Relaxed point defects in AsICa2 (R-3m)

Each is one defect in a periodic cell, named by the atoms that it adds and removes. Nearby atoms may have rearranged, and its site needn't be the most stable one. Unless it was free, the lattice is the bulk crystal's, which may come from another functional.

Te in place of one I atom (As12Ca24I11Te, charge +1), relaxed in r2SCAN:
48
Lattice="-8.7667 2.5307 -7.4587 -2.1917 -8.8576 -7.4587 -10.9584 1.2654 7.4587" pbc="T T T"
I -10.985 -3.886 -11.261
Ca -6.6 -6.277 -8.912
Ca -13.165 -2.553 -8.905
Ca -8.736 -2.578 -8.913
Ca -10.967 -6.332 -8.845
As -10.92 -1.211 -7.532
As -17.478 -5.097 -7.409
As -13.116 -5.05 -7.385
As -8.791 -5.075 -7.398
As -4.448 -5.007 -7.37
As -6.558 -1.35 -7.372
Ca -4.421 -7.523 -6.073
Ca -19.673 -3.769 -6.106
Ca -8.722 -0.068 -6.074
Ca -13.127 0.014 -6.098
Ca -8.686 -7.633 -6.039
Ca -15.335 -3.773 -5.999
Ca -10.953 -3.704 -6.038
Ca -6.633 -3.83 -5.917
I -10.882 1.31 -3.857
I -13.123 -2.416 -3.76
I -15.229 1.23 -3.763
I -6.665 1.285 -3.799
I -6.622 -6.375 -3.713
I -15.512 -6.257 -3.725
I -4.436 -2.564 -3.716
I -17.524 -2.523 -3.708
I -8.83 -2.548 -3.715
Te -11.583 -6.686 -2.952
Ca -2.231 -1.288 -1.657
Ca -13.245 -4.639 -1.466
Ca -17.212 2.237 -1.469
Ca -8.867 -5.122 -1.441
Ca -6.601 -1.269 -1.445
Ca -15.312 -1.249 -1.383
Ca -10.928 -1.214 -1.372
Ca -13.089 2.528 -1.372
As -12.932 -7.469 -0.644
As -4.318 0.006 -0.072
As -6.591 -3.807 -0.04
As -10.962 -3.735 0.052
As -13.125 0.013 0.056
As -8.739 0.023 0.072
Ca -13.137 -2.501 1.526
Ca -8.743 -2.537 1.458
Ca -15.307 1.261 1.526
Ca -10.939 1.273 1.588
I -10.981 -1.448 3.728

Te in place of one I atom (As23Ca46I22Te, charge -1), relaxed in r2SCAN:
92
Lattice="0 2.5307 14.9173 13.1501 -2.5307 7.4587 10.9584 11.3883 0" pbc="T T T"
Ca 2.191 1.249 1.428
Ca 10.957 8.857 1.433
I 6.56 -1.26 3.724
I 4.376 2.528 3.724
I 8.767 2.541 3.723
I 6.581 6.329 3.733
I 10.955 6.326 3.729
I 13.147 10.122 3.728
Ca 4.374 -0.013 6.03
Ca 8.773 -0.006 6.003
Ca 6.575 3.799 6.01
Ca 10.965 3.801 6.012
Ca 15.337 3.801 6.015
Ca 8.767 7.61 6.031
Ca 13.155 7.607 6.03
Ca 17.514 7.602 6.026
Ca 10.959 11.391 6.024
As 2.203 1.272 7.442
As 10.962 8.848 7.443
As 19.745 8.846 7.419
As 13.147 -2.52 7.474
As 6.582 1.267 7.451
As 10.96 1.266 7.451
As 15.337 1.27 7.461
As 4.389 5.064 7.459
As 8.772 5.057 7.456
As 13.15 5.061 7.466
As 17.527 5.061 7.465
As 15.323 8.87 7.498
Ca 10.955 -1.279 8.888
Ca 4.38 2.525 8.905
Ca 8.773 2.526 8.902
Ca 13.145 2.525 8.906
Ca 17.534 2.529 8.907
Ca 6.585 6.329 8.91
Ca 10.959 6.337 8.909
Ca 15.338 6.334 8.914
Ca 19.735 6.34 8.887
Ca 17.554 10.115 8.891
Ca 8.861 10.176 9.005
Ca 13.063 10.176 9.002
I 8.785 -0.002 11.181
I 13.153 0.002 11.187
I 6.58 3.784 11.184
I 10.968 3.779 11.185
I 15.347 3.785 11.193
I 2.221 3.856 11.187
I 8.735 7.531 11.191
I 13.183 7.529 11.192
I 17.549 7.592 11.189
I 21.92 7.595 11.188
Te 10.96 11.388 11.187
I 15.408 11.383 11.181
Ca 10.957 8.958 13.374
Ca 13.057 12.602 13.372
Ca 6.57 1.258 13.464
Ca 10.973 1.264 13.491
Ca 15.327 1.264 13.489
Ca 13.151 5.045 13.485
Ca 4.373 5.06 13.466
Ca 8.767 5.064 13.467
Ca 17.562 5.077 13.491
Ca 19.737 8.849 13.489
Ca 6.578 8.864 13.472
Ca 15.339 8.861 13.469
As 4.358 2.518 14.877
As 8.76 2.533 14.917
As 6.57 6.325 14.917
As 10.958 6.346 14.882
As 15.349 6.326 14.918
As 8.756 10.118 14.933
As 13.158 10.116 14.931
As 17.534 10.123 14.917
As 21.909 10.13 14.904
As 13.151 2.512 14.954
As 19.751 6.341 14.959
Ca 6.547 3.782 16.344
Ca 8.782 7.596 16.345
Ca 13.136 7.593 16.345
Ca 15.33 11.398 16.345
Ca 10.957 3.814 16.35
Ca 15.342 3.794 16.368
Ca 17.537 7.6 16.371
Ca 19.728 11.385 16.365
Ca 13.152 -0.101 16.458
I 10.928 1.323 18.641
I 13.145 5.075 18.65
I 17.525 5.07 18.653
I 15.324 8.863 18.655
I 19.658 8.859 18.653
Ca 22.006 10.072 20.83
Ca 13.151 2.521 20.926
